Relaxed structures from a DFT study of W on Si's site in SiC (P63mc)

They can include metastable forms and reference structures, such as a clean host or a free molecule. Learned potentials proposed many of the starting structures, and made any amorphous part.

A periodic cell (C200Si199W, charge +1, net moment 1 μB), relaxed in DD-r2SCAN (15.1% exact exchange):
400
Lattice="15.3472 0 0 -7.6736 13.291 0 0 0 20.0951" pbc="T T T"
C 3.069 -0.001 1.883
C 6.139 -0.001 1.883
C 10.74 2.643 1.871
C 13.815 2.643 1.871
C 1.535 2.656 1.882
C 4.604 2.657 1.882
C 7.673 2.656 1.882
C 0.011 5.319 1.871
C 3.071 5.316 1.88
C 6.136 5.316 1.88
C 9.197 5.319 1.871
C 12.277 5.314 1.918
C -1.53 7.979 1.881
C 1.535 7.974 1.882
C 4.604 7.974 1.882
C 7.672 7.974 1.882
C 10.738 7.979 1.881
C -3.07 10.633 1.885
C 0.002 10.633 1.881
C 3.07 10.63 1.882
C 6.138 10.63 1.882
C 9.206 10.633 1.881
C 1.534 13.285 1.879
C 4.604 13.286 1.88
C 7.673 13.285 1.879
Si 0.006 1.761 2.506
Si 3.071 1.77 2.51
Si 6.137 1.77 2.51
Si 9.202 1.761 2.506
Si 12.277 1.763 2.504
Si -1.5 4.407 2.467
Si 1.543 4.427 2.505
Si 4.604 4.429 2.509
Si 7.664 4.427 2.505
Si 10.708 4.407 2.467
Si -3.07 7.119 2.481
Si 0.005 7.089 2.505
Si 3.071 7.088 2.509
Si 6.137 7.088 2.509
Si 9.203 7.089 2.505
Si 1.536 9.747 2.51
Si 4.604 9.745 2.51
Si 7.672 9.747 2.51
Si -4.608 9.757 2.51
Si -1.531 9.757 2.51
Si -6.139 12.404 2.509
Si -3.07 12.407 2.511
Si 0 12.404 2.509
Si 3.069 12.4 2.509
Si 6.139 12.4 2.509
C 0.014 1.749 4.398
C 9.194 1.749 4.398
C 3.071 1.771 4.401
C 6.136 1.771 4.401
C 12.277 1.76 4.4
C -1.442 4.352 4.354
C 1.549 4.426 4.398
C 4.604 4.428 4.4
C 7.658 4.426 4.398
C 10.649 4.352 4.354
C 0.001 7.087 4.4
C 3.071 7.087 4.401
C 6.137 7.087 4.401
C 9.206 7.087 4.4
C -3.07 7.226 4.391
C 1.535 9.746 4.402
C 4.604 9.744 4.402
C 7.673 9.746 4.402
C -4.615 9.773 4.402
C -1.525 9.772 4.402
C -6.138 12.406 4.4
C -3.07 12.409 4.402
C -0.002 12.406 4.4
C 3.068 12.399 4.401
C 6.14 12.399 4.401
W -3.07 5.33 4.944
Si 3.069 0.001 5.024
Si 6.138 0.001 5.024
Si 10.723 2.601 5.032
Si 13.831 2.601 5.032
Si 1.541 2.652 5.024
Si 4.604 2.657 5.023
Si 7.667 2.652 5.024
Si 0.041 5.321 5.031
Si 3.079 5.317 5.025
Si 6.129 5.317 5.025
Si 9.167 5.321 5.031
Si -1.494 8.023 5.038
Si 1.544 7.978 5.025
Si 4.604 7.975 5.024
Si 7.664 7.978 5.025
Si 10.701 8.024 5.038
Si -3.07 10.645 5.027
Si 0.009 10.644 5.027
Si 3.071 10.629 5.024
Si 6.137 10.629 5.024
Si 9.198 10.645 5.027
Si 1.531 13.277 5.025
Si 4.604 13.275 5.024
Si 7.677 13.277 5.025
C -0.001 -0.001 6.909
C 3.069 0.001 6.907
C 6.139 0.001 6.907
C 9.209 -0.001 6.909
C -1.534 2.656 6.909
C 1.534 2.658 6.906
C 4.604 2.658 6.907
C 7.673 2.658 6.906
C 10.742 2.656 6.909
C 0.004 5.316 6.907
C 3.071 5.317 6.907
C 6.137 5.317 6.907
C 9.203 5.316 6.907
C -1.527 7.985 6.914
C 1.536 7.976 6.909
C 4.604 7.975 6.908
C 7.672 7.976 6.909
C 10.735 7.985 6.914
C -6.143 10.638 6.91
C -3.07 10.636 6.909
C 0.003 10.638 6.91
C 3.07 10.633 6.908
C 6.138 10.633 6.908
C 4.604 13.289 6.908
C -3.069 5.344 6.953
Si 1.535 0.885 7.538
Si 4.604 0.887 7.538
Si 7.673 0.885 7.538
Si 10.742 0.878 7.543
Si 13.813 0.878 7.543
Si 0.005 3.542 7.54
Si 3.071 3.544 7.538
Si 6.137 3.544 7.538
Si 9.203 3.542 7.54
Si 12.277 3.526 7.544
Si 1.544 6.205 7.541
Si 4.604 6.204 7.539
Si 7.664 6.205 7.541
Si -3.07 8.87 7.543
Si 0.009 8.871 7.546
Si 3.072 8.862 7.539
Si 6.136 8.862 7.539
Si 9.198 8.871 7.546
Si -4.606 11.523 7.539
Si -1.533 11.523 7.539
Si 1.537 11.52 7.541
Si 4.604 11.516 7.539
Si 7.67 11.52 7.541
Si -1.506 6.221 7.558
Si 10.714 6.221 7.558
C 1.534 0.887 9.427
C 4.604 0.887 9.426
C 7.674 0.887 9.426
C 10.743 0.887 9.428
C 13.812 0.887 9.428
C 0 3.547 9.426
C 3.069 3.545 9.426
C 6.139 3.545 9.426
C 9.208 3.547 9.426
C 12.278 3.549 9.425
C -1.529 6.21 9.437
C 1.536 6.204 9.428
C 4.604 6.203 9.427
C 7.672 6.204 9.428
C 10.737 6.21 9.436
C -3.07 8.863 9.429
C 0.003 8.865 9.431
C 3.07 8.862 9.427
C 6.138 8.862 9.427
C 9.205 8.865 9.431
C -4.605 11.521 9.427
C -1.534 11.521 9.427
C 1.536 11.521 9.429
C 4.604 11.52 9.428
C 7.672 11.521 9.429
Si 3.069 0.002 10.049
Si 6.138 0.002 10.049
Si 1.536 2.659 10.049
Si 4.604 2.659 10.049
Si 7.672 2.659 10.049
Si 3.071 5.317 10.05
Si 6.137 5.317 10.05
Si 0 0.001 10.051
Si 9.207 0.001 10.051
Si 12.277 0 10.051
Si -1.532 2.659 10.05
Si 10.74 2.659 10.05
Si -3.07 5.323 10.05
Si 0.005 5.318 10.055
Si 9.203 5.318 10.055
Si -4.607 7.983 10.056
Si -1.532 7.983 10.056
Si 1.537 7.977 10.052
Si 4.604 7.976 10.05
Si 7.671 7.977 10.052
Si -6.14 10.637 10.052
Si -3.07 10.637 10.051
Si 0.001 10.637 10.052
Si 3.07 10.634 10.05
Si 6.138 10.634 10.05
C 0 0.002 11.932
C 3.069 0.001 11.932
C 6.139 0.001 11.932
C 9.208 0.002 11.932
C 12.277 0.001 11.932
C -1.536 2.66 11.931
C 1.534 2.659 11.931
C 4.604 2.659 11.931
C 7.674 2.659 11.931
C 10.743 2.66 11.931
C -3.07 5.319 11.931
C 0.001 5.318 11.934
C 3.069 5.317 11.932
C 6.139 5.317 11.932
C 9.207 5.318 11.934
C -4.605 7.978 11.935
C -1.535 7.978 11.935
C 1.535 7.976 11.933
C 4.604 7.975 11.932
C 7.673 7.976 11.933
C -6.139 10.635 11.933
C -3.07 10.635 11.933
C 0 10.635 11.933
C 3.069 10.634 11.932
C 6.138 10.634 11.932
Si 0 1.773 12.561
Si 3.069 1.773 12.56
Si 6.138 1.773 12.56
Si 9.208 1.773 12.561
Si 12.277 1.773 12.56
Si -1.535 4.432 12.561
Si 1.536 4.431 12.562
Si 4.604 4.431 12.561
Si 7.672 4.431 12.562
Si 10.743 4.432 12.561
Si -3.07 7.091 12.562
Si 0.001 7.09 12.562
Si 3.07 7.089 12.561
Si 6.138 7.089 12.561
Si 9.207 7.09 12.562
Si -4.605 9.75 12.563
Si -1.535 9.75 12.563
Si 1.535 9.748 12.561
Si 4.604 9.747 12.561
Si 7.673 9.748 12.561
Si -6.139 12.407 12.561
Si -3.07 12.407 12.561
Si 0 12.407 12.561
Si 3.069 12.406 12.561
Si 6.139 12.406 12.561
C -0.001 1.773 14.45
C 3.069 1.773 14.45
C 6.139 1.773 14.45
C 9.208 1.773 14.45
C 12.277 1.773 14.449
C 4.604 4.43 14.449
C 4.604 9.747 14.45
C 3.069 12.405 14.449
C 6.139 12.405 14.449
C -1.535 4.431 14.45
C 1.534 4.431 14.451
C 7.673 4.431 14.451
C 10.743 4.431 14.45
C -3.07 7.089 14.451
C 0 7.089 14.451
C 3.069 7.089 14.45
C 6.139 7.089 14.45
C 9.208 7.089 14.451
C -4.604 9.748 14.452
C -1.535 9.748 14.452
C 1.534 9.747 14.45
C 7.673 9.747 14.45
C -6.139 12.406 14.45
C -3.07 12.406 14.45
C -0.001 12.406 14.45
Si 0 0 15.069
Si 3.069 0.001 15.07
Si 6.138 0.001 15.07
Si 9.208 0 15.069
Si 12.277 0 15.069
Si -1.535 2.658 15.07
Si 1.535 2.658 15.07
Si 4.604 2.658 15.07
Si 7.673 2.658 15.07
Si 10.743 2.658 15.07
Si -3.07 5.317 15.07
Si 0 5.317 15.07
Si 3.07 5.317 15.07
Si 6.138 5.317 15.07
Si 9.208 5.317 15.07
Si -4.605 7.975 15.071
Si -1.535 7.975 15.071
Si 1.535 7.976 15.07
Si 4.604 7.975 15.07
Si 7.673 7.976 15.07
Si -6.139 10.634 15.07
Si -3.07 10.634 15.071
Si 0 10.634 15.07
Si 3.069 10.633 15.07
Si 6.138 10.633 15.07
C 0 -0.001 16.953
C 3.069 0 16.955
C 6.138 0 16.955
C 9.208 -0.001 16.953
C 12.277 -0.001 16.952
C -1.535 2.658 16.955
C 1.535 2.658 16.954
C 4.604 2.658 16.954
C 7.673 2.658 16.954
C 10.743 2.658 16.955
C -3.07 5.316 16.956
C -0.001 5.317 16.956
C 3.07 5.316 16.954
C 6.138 5.316 16.954
C 9.208 5.317 16.956
C -4.604 7.974 16.956
C -1.535 7.974 16.956
C 1.535 7.975 16.954
C 4.604 7.974 16.954
C 7.673 7.975 16.954
C -6.139 10.633 16.955
C -3.07 10.633 16.956
C 0 10.633 16.955
C 3.069 10.632 16.954
C 6.139 10.632 16.954
Si 1.535 0.885 17.581
Si 4.604 0.886 17.582
Si 7.673 0.885 17.581
Si 10.743 0.883 17.578
Si 13.812 0.883 17.578
Si 0.001 3.543 17.579
Si 3.07 3.544 17.581
Si 6.138 3.544 17.581
Si 9.207 3.543 17.579
Si 12.277 3.544 17.581
Si -1.535 6.202 17.581
Si 1.536 6.203 17.578
Si 4.604 6.202 17.58
Si 7.671 6.203 17.578
Si 10.743 6.202 17.581
Si -3.07 8.862 17.581
Si 0.001 8.861 17.58
Si 3.07 8.861 17.581
Si 6.138 8.861 17.581
Si 9.207 8.861 17.58
Si -4.605 11.519 17.582
Si -1.535 11.519 17.582
Si 1.535 11.518 17.58
Si 4.604 11.518 17.58
Si 7.673 11.518 17.58
C 1.534 0.885 19.472
C 4.604 0.885 19.473
C 7.674 0.885 19.472
C 10.743 0.881 19.468
C 13.812 0.881 19.468
C 0.001 3.543 19.47
C 3.069 3.544 19.472
C 6.138 3.544 19.472
C 9.207 3.543 19.47
C 12.277 3.544 19.477
C -1.536 6.202 19.477
C 1.537 6.203 19.469
C 4.604 6.202 19.471
C 7.67 6.203 19.469
C 10.743 6.202 19.477
C -3.07 8.861 19.474
C 0.001 8.861 19.472
C 3.07 8.86 19.472
C 6.138 8.86 19.472
C 9.207 8.861 19.472
C -4.605 11.518 19.473
C -1.535 11.518 19.473
C 1.535 11.517 19.471
C 4.604 11.516 19.472
C 7.673 11.517 19.471
Si 3.069 0 20.092
Si 6.138 0 20.092
Si 10.74 2.65 20.081
Si 13.815 2.65 20.081
Si 1.536 2.656 20.09
Si 4.604 2.657 20.092
Si 7.672 2.656 20.09
Si -3.07 5.316 20.091
Si 0.007 5.317 20.081
Si 3.071 5.316 20.089
Si 6.137 5.316 20.089
Si 9.201 5.317 20.081
Si -4.607 7.978 20.086
Si -1.533 7.978 20.086
Si 1.537 7.975 20.09
Si 4.604 7.974 20.091
Si 7.671 7.975 20.09
Si -6.14 10.633 20.091
Si -3.07 10.635 20.092
Si 0.001 10.633 20.091
Si 3.069 10.631 20.091
Si 6.138 10.631 20.091
Si 1.534 13.288 20.089
Si 4.604 13.287 20.089
Si 7.674 13.288 20.089

A periodic cell (C200Si199W, net moment 2 μB), relaxed in DD-r2SCAN (15.1% exact exchange):
400
Lattice="15.3472 0 0 -7.6736 13.291 0 0 0 20.0951" pbc="T T T"
Si 0 0 0
Si 3.069 0 0
Si 6.138 0 0
Si 9.208 0.001 -0.001
Si 12.277 0.001 -0.001
Si -1.536 2.659 0
Si 1.534 2.659 0
Si 4.603 2.659 0
Si 7.674 2.659 0
Si 10.743 2.659 -0.001
Si -3.07 5.317 -0.001
Si -0.001 5.317 -0.001
Si 3.069 5.317 -0.002
Si 6.139 5.317 -0.001
Si 9.208 5.317 -0.001
Si -4.605 7.974 0
Si -1.535 7.974 -0.001
Si 1.534 7.975 -0.002
Si 4.604 7.975 -0.002
Si 7.673 7.974 -0.001
Si -6.139 10.633 0
Si -3.07 10.633 0
Si 0 10.633 -0.002
Si 3.069 10.633 -0.002
Si 6.138 10.633 -0.002
C 0 0 1.885
C 3.069 0 1.885
C 6.138 0 1.885
C 9.208 0.001 1.882
C 12.277 0.001 1.882
C -1.536 2.659 1.883
C 1.535 2.659 1.885
C 4.603 2.659 1.885
C 7.674 2.659 1.883
C 10.742 2.659 1.883
C -3.07 5.317 1.883
C -0.001 5.317 1.882
C 3.069 5.318 1.881
C 6.139 5.317 1.882
C 9.208 5.317 1.883
C -4.605 7.974 1.883
C -1.535 7.974 1.882
C 1.534 7.975 1.882
C 4.603 7.975 1.882
C 7.673 7.974 1.882
C -6.14 10.634 1.885
C -3.07 10.634 1.885
C 0 10.633 1.881
C 3.069 10.633 1.882
C 6.137 10.633 1.881
Si -0.002 1.773 2.511
Si 3.069 1.771 2.514
Si 6.139 1.773 2.511
Si 9.208 1.773 2.511
Si 12.277 1.773 2.511
Si -1.535 4.431 2.511
Si 1.534 4.433 2.508
Si 4.603 4.433 2.509
Si 7.673 4.431 2.511
Si 10.742 4.431 2.512
Si -3.07 7.089 2.511
Si 0 7.089 2.51
Si 3.069 7.089 2.51
Si 6.138 7.089 2.51
Si 9.208 7.089 2.511
Si -4.605 9.746 2.511
Si -1.533 9.746 2.508
Si 1.535 9.747 2.51
Si 4.603 9.747 2.51
Si 7.671 9.746 2.508
Si -6.138 12.406 2.514
Si -3.071 12.406 2.514
Si 0.001 12.404 2.508
Si 3.069 12.405 2.51
Si 6.137 12.404 2.508
C -0.002 1.773 4.399
C 3.069 1.771 4.408
C 6.139 1.773 4.399
C 9.208 1.772 4.401
C 12.277 1.772 4.401
C -1.535 4.431 4.401
C 1.534 4.435 4.396
C 4.603 4.435 4.396
C 7.673 4.431 4.401
C 10.742 4.431 4.402
C -3.07 7.089 4.401
C 0 7.09 4.399
C 3.069 7.09 4.4
C 6.137 7.089 4.399
C 9.207 7.089 4.401
C -4.605 9.746 4.399
C -1.532 9.745 4.396
C 1.535 9.747 4.4
C 4.603 9.747 4.4
C 7.669 9.745 4.396
C -6.138 12.406 4.408
C -3.071 12.406 4.408
C 0.003 12.403 4.396
C 3.069 12.404 4.399
C 6.135 12.403 4.396
Si 3.069 0 5.038
Si 9.209 -0.001 5.02
Si 12.276 -0.001 5.02
Si -1.536 2.659 5.022
Si 1.532 2.665 5.015
Si 4.605 2.665 5.015
Si 7.674 2.659 5.022
Si 10.742 2.658 5.023
Si -3.07 5.317 5.023
Si 0 5.319 5.02
Si 3.069 5.319 5.02
Si 6.138 5.319 5.02
Si 9.208 5.317 5.023
Si -4.605 7.974 5.022
Si -1.533 7.974 5.02
Si 1.535 7.975 5.021
Si 4.603 7.975 5.021
Si 7.671 7.974 5.02
Si -3.065 10.628 5.015
Si 0.001 10.632 5.02
Si 3.069 10.633 5.021
Si 6.137 10.632 5.02
Si 9.203 10.628 5.015
Si -1.529 13.29 5.015
Si 7.666 13.29 5.015
C -1.536 2.659 6.907
C 1.531 2.673 6.892
C 4.607 2.673 6.892
C 7.674 2.659 6.907
C 10.742 2.658 6.907
C -3.07 5.317 6.907
C -0.001 5.321 6.903
C 3.069 5.319 6.905
C 6.139 5.321 6.903
C 9.207 5.317 6.907
C -4.605 7.974 6.907
C -1.532 7.973 6.903
C 1.535 7.975 6.905
C 4.603 7.975 6.906
C 7.67 7.973 6.903
C -3.059 10.623 6.892
C 0.001 10.632 6.905
C 3.069 10.632 6.905
C 6.137 10.632 6.905
C 9.197 10.623 6.892
C -1.521 13.287 6.892
C 1.538 13.29 6.903
C 4.6 13.29 6.903
C 7.659 13.287 6.892
C 3.069 0 6.957
Si 1.494 0.91 7.514
Si 4.644 0.909 7.514
Si 7.682 0.886 7.534
Si 10.742 0.886 7.534
Si 13.803 0.886 7.534
Si 3.069 3.547 7.531
Si 9.209 3.545 7.536
Si 12.276 3.545 7.536
Si -0.005 3.553 7.534
Si 6.142 3.553 7.534
Si -1.534 6.203 7.534
Si 1.534 6.204 7.534
Si 4.604 6.204 7.534
Si 7.672 6.203 7.534
Si 10.742 6.202 7.536
Si -3.065 8.853 7.534
Si 0.001 8.86 7.534
Si 3.069 8.861 7.535
Si 6.137 8.86 7.534
Si 9.202 8.853 7.534
Si -4.605 11.473 7.514
Si -1.534 11.518 7.531
Si 1.536 11.519 7.534
Si 4.602 11.519 7.534
Si 7.671 11.518 7.531
C 7.706 0.888 9.424
C 10.742 0.888 9.425
C 13.779 0.888 9.424
C 1.386 0.972 9.374
C 4.751 0.972 9.374
C 3.069 3.546 9.424
C 9.211 3.547 9.425
C 12.274 3.547 9.425
C -0.019 3.572 9.424
C 6.157 3.572 9.424
C -1.536 6.202 9.425
C 1.534 6.206 9.426
C 4.604 6.206 9.426
C 7.674 6.202 9.425
C 10.742 6.199 9.425
C -3.055 8.831 9.424
C 9.193 8.831 9.424
C 0.002 8.859 9.426
C 3.069 8.861 9.426
C 6.136 8.86 9.426
C -4.605 11.349 9.374
C -1.534 11.518 9.424
C 1.537 11.518 9.426
C 4.601 11.518 9.426
C 7.672 11.518 9.424
W 3.069 0 9.944
Si 9.221 -0.001 10.049
Si 12.264 -0.001 10.049
Si 7.68 2.663 10.046
Si 10.742 2.659 10.047
Si 13.805 2.663 10.046
Si -3.07 5.317 10.046
Si -0.006 5.329 10.049
Si 3.069 5.321 10.047
Si 6.144 5.329 10.049
Si 9.208 5.317 10.047
Si -1.528 7.964 10.049
Si 1.536 7.976 10.047
Si 4.602 7.976 10.047
Si 7.665 7.964 10.049
Si 10.742 7.967 10.046
Si 0.003 10.631 10.047
Si 3.069 10.631 10.047
Si 6.134 10.631 10.047
Si 6.184 0.003 10.052
Si 15.301 0.004 10.051
Si 1.508 2.697 10.051
Si 4.629 2.697 10.052
Si -3.05 10.592 10.051
Si 9.187 10.592 10.051
C 6.144 0 11.935
C 9.211 -0.001 11.933
C 12.274 -0.001 11.933
C 15.341 0 11.935
C -1.536 2.659 11.931
C 1.532 2.664 11.935
C 4.606 2.664 11.935
C 7.674 2.659 11.931
C 10.742 2.659 11.931
C -3.07 5.317 11.931
C -0.001 5.32 11.933
C 3.069 5.318 11.932
C 6.139 5.32 11.933
C 9.208 5.317 11.931
C -4.605 7.974 11.931
C -1.533 7.973 11.933
C 1.535 7.975 11.932
C 4.603 7.975 11.932
C 7.67 7.973 11.933
C -3.066 10.629 11.935
C 0.001 10.633 11.932
C 3.069 10.633 11.932
C 6.137 10.633 11.932
C 9.204 10.629 11.935
C 3.069 0 12.01
Si -0.001 1.773 12.561
Si 3.069 1.781 12.575
Si 6.139 1.773 12.561
Si 9.208 1.772 12.56
Si 12.277 1.772 12.56
Si -1.535 4.431 12.56
Si 1.533 4.435 12.564
Si 4.605 4.435 12.564
Si 7.673 4.431 12.56
Si 10.742 4.431 12.559
Si -3.069 7.089 12.56
Si 0 7.09 12.563
Si 3.069 7.09 12.561
Si 6.137 7.09 12.563
Si 9.207 7.089 12.56
Si -4.605 9.746 12.561
Si -1.533 9.744 12.564
Si 1.535 9.747 12.561
Si 4.603 9.747 12.561
Si 7.67 9.744 12.564
Si -6.147 12.401 12.575
Si -3.062 12.401 12.575
Si 0.003 12.404 12.564
Si 3.069 12.404 12.563
Si 6.134 12.404 12.564
C 10.742 4.431 14.45
C 0 1.772 14.452
C 3.069 1.782 14.464
C 6.138 1.772 14.452
C 9.208 1.772 14.45
C 12.277 1.772 14.45
C -1.535 4.431 14.45
C 1.534 4.433 14.453
C 4.604 4.433 14.453
C 7.673 4.431 14.45
C -3.07 7.089 14.45
C 0 7.089 14.453
C 3.069 7.089 14.451
C 6.138 7.089 14.453
C 9.208 7.089 14.45
C -4.605 9.748 14.452
C -1.534 9.746 14.453
C 1.535 9.747 14.451
C 4.603 9.747 14.451
C 7.671 9.746 14.453
C -6.147 12.401 14.464
C -3.062 12.401 14.464
C 0.002 12.405 14.453
C 3.069 12.405 14.453
C 6.136 12.405 14.453
Si 3.069 0 15.071
Si 6.141 0 15.077
Si 9.209 0.001 15.073
Si 12.276 0.001 15.073
Si 15.344 0 15.077
Si -1.535 2.659 15.072
Si 1.533 2.661 15.077
Si 4.605 2.661 15.077
Si 7.673 2.659 15.072
Si 10.742 2.659 15.071
Si -3.07 5.317 15.071
Si -0.001 5.317 15.073
Si 3.069 5.318 15.073
Si 6.139 5.317 15.073
Si 9.208 5.317 15.071
Si -4.605 7.975 15.072
Si -1.535 7.974 15.073
Si 1.534 7.975 15.072
Si 4.603 7.975 15.072
Si 7.673 7.974 15.073
Si -3.068 10.631 15.077
Si 0 10.633 15.073
Si 3.069 10.633 15.072
Si 6.137 10.633 15.073
Si 9.206 10.631 15.077
C -0.002 0.001 16.96
C 3.069 0 16.957
C 6.14 0.001 16.96
C 9.208 0.001 16.956
C 12.277 0.001 16.956
C -1.536 2.659 16.956
C 1.533 2.66 16.96
C 4.605 2.66 16.96
C 7.673 2.659 16.956
C 10.742 2.659 16.955
C -3.07 5.317 16.955
C -0.001 5.317 16.956
C 3.069 5.317 16.957
C 6.139 5.317 16.957
C 9.208 5.317 16.955
C -4.605 7.975 16.956
C -1.536 7.975 16.956
C 1.534 7.975 16.956
C 4.604 7.975 16.956
C 7.673 7.975 16.956
C -6.14 10.631 16.96
C -3.07 10.631 16.96
C 0 10.633 16.957
C 3.069 10.633 16.956
C 6.138 10.633 16.957
Si 1.534 0.886 17.585
Si 4.604 0.886 17.585
Si 7.674 0.887 17.586
Si 10.742 0.887 17.584
Si 13.811 0.887 17.586
Si -0.001 3.545 17.586
Si 3.069 3.545 17.585
Si 6.139 3.545 17.586
Si 9.208 3.545 17.583
Si 12.277 3.545 17.583
Si -1.536 6.203 17.584
Si 1.534 6.203 17.584
Si 4.604 6.203 17.584
Si 7.673 6.203 17.584
Si 10.742 6.203 17.583
Si -3.07 8.86 17.586
Si -0.001 8.861 17.584
Si 3.069 8.861 17.584
Si 6.138 8.861 17.584
Si 9.208 8.86 17.586
Si -4.605 11.519 17.585
Si -1.535 11.519 17.585
Si 1.534 11.52 17.584
Si 4.603 11.52 17.584
Si 7.673 11.519 17.585
C 1.534 0.886 19.476
C 4.603 0.886 19.476
C 7.673 0.887 19.475
C 10.742 0.887 19.473
C 13.812 0.887 19.475
C -0.001 3.545 19.475
C 3.069 3.545 19.475
C 6.139 3.545 19.475
C 9.208 3.545 19.474
C 12.277 3.545 19.474
C -1.536 6.203 19.473
C 1.534 6.203 19.473
C 4.604 6.203 19.473
C 7.674 6.203 19.473
C 10.742 6.203 19.474
C -3.07 8.861 19.475
C -0.001 8.861 19.473
C 3.069 8.861 19.473
C 6.138 8.861 19.473
C 9.208 8.861 19.475
C -4.605 11.519 19.476
C -1.535 11.519 19.475
C 1.534 11.52 19.473
C 4.603 11.52 19.473
C 7.673 11.519 19.475
